Relaxed crystal structures

Li2ZnSiSe2S2 (Pmn21), relaxed in r2SCAN:
{"group": "Pmn2_1", "cell": {"a": 7.629, "b": 7.031, "c": 6.279}, "sites": [["Li", "4b", 0.2542, 0.3178, 0.995], ["Zn", "2a", 0, 0.8633, 1.0148], ["Si", "2a", 0, 0.158, 0.5159], ["Se", "4b", 0.24, 0.3225, 0.4009], ["S", "2a", 0, 0.8769, 0.3901], ["S", "2a", 0, 0.1614, 0.8563]]}

Li2Si2O3Se2 (P2), relaxed in r2SCAN:
{"group": "P2", "cell": {"a": 7.37, "b": 4.824, "c": 9.821, "beta": 105.15}, "sites": [["Si", "2e", 0.9245, 0, 0.1326], ["Si", "2e", 0.6765, 0.4955, 0.1344], ["O", "1a", 0, 0.9033, 0], ["O", "1c", 0.5, 0.4444, 0], ["O", "2e", 0.8542, 0.32, 0.1093], ["O", "2e", 0.7373, 0.8221, 0.1369], ["Se", "2e", 0.1405, 0.943, 0.335], ["Se", "2e", 0.6228, 0.4009, 0.3422], ["Li", "2e", 0.785, 0.9052, 0.3813], ["Li", "2e", 0.2754, 0.4429, 0.3485]]}

Na2Si2O3Se2 (P321), relaxed in r2SCAN:
{"group": "P321", "cell": {"a": 5.004, "c": 8.893}, "sites": [["Na", "2d", "1/3", "2/3", 0.663], ["Si", "2d", "1/3", "2/3", 0.0685], ["Se", "2d", "1/3", "2/3", 0.3175], ["O", "3e", 0.413, 0, 0]]}

Na2Si2O3Se2 (C2), relaxed in r2SCAN:
{"group": "C2", "cell": {"a": 8.868, "b": 4.883, "c": 8.573, "beta": 89.37}, "sites": [["Na", "4c", 0.1623, 0.3, 0.3304], ["Si", "4c", 0.3357, 0.9334, 0.0673], ["Se", "4c", 0.3388, 0.794, 0.3118], ["O", "2a", 0, 0.5287, 0], ["O", "4c", 0.2247, 0.2014, 0.0558]]}

NaAgSi2O3Se2 (P2), relaxed in r2SCAN:
{"group": "P2", "cell": {"a": 7.642, "b": 4.92, "c": 10.185, "beta": 102.41}, "sites": [["Si", "2e", 0.9129, 0, 0.1229], ["Si", "2e", 0.6686, 0.4914, 0.1258], ["O", "1a", 0, 0.9003, 0], ["O", "1c", 0.5, 0.4851, 0], ["O", "2e", 0.8256, 0.2988, 0.0898], ["O", "2e", 0.7504, 0.7992, 0.1388], ["Se", "2e", 0.1233, 1.0069, 0.3139], ["Se", "2e", 0.5988, 0.3868, 0.3216], ["Na", "2e", 0.7739, 0.8876, 0.3953], ["Ag", "2e", 0.2622, 0.5245, 0.2985]]}

La4Si2O7Se3 (I41/amd), relaxed in r2SCAN:
{"group": "I4_1/amd", "origin": 2, "cell": {"a": 12.307, "c": 14.751}, "sites": [["La", "16h", 0, 0.0094, 0.3343], ["La", "16g", 0.172, 0.422, 0.875], ["Se", "16f", 0.3529, 0, 0], ["Se", "4a", 0, 0.75, 0.125], ["Se", "4b", 0, 0.25, 0.375], ["Si", "16h", 0, 0.1266, 0.0944], ["O", "32i", 0.1155, 0.1098, 0.0421], ["O", "16h", 0, 0.0274, 0.1698], ["O", "8e", 0, 0.25, 0.1376]]}
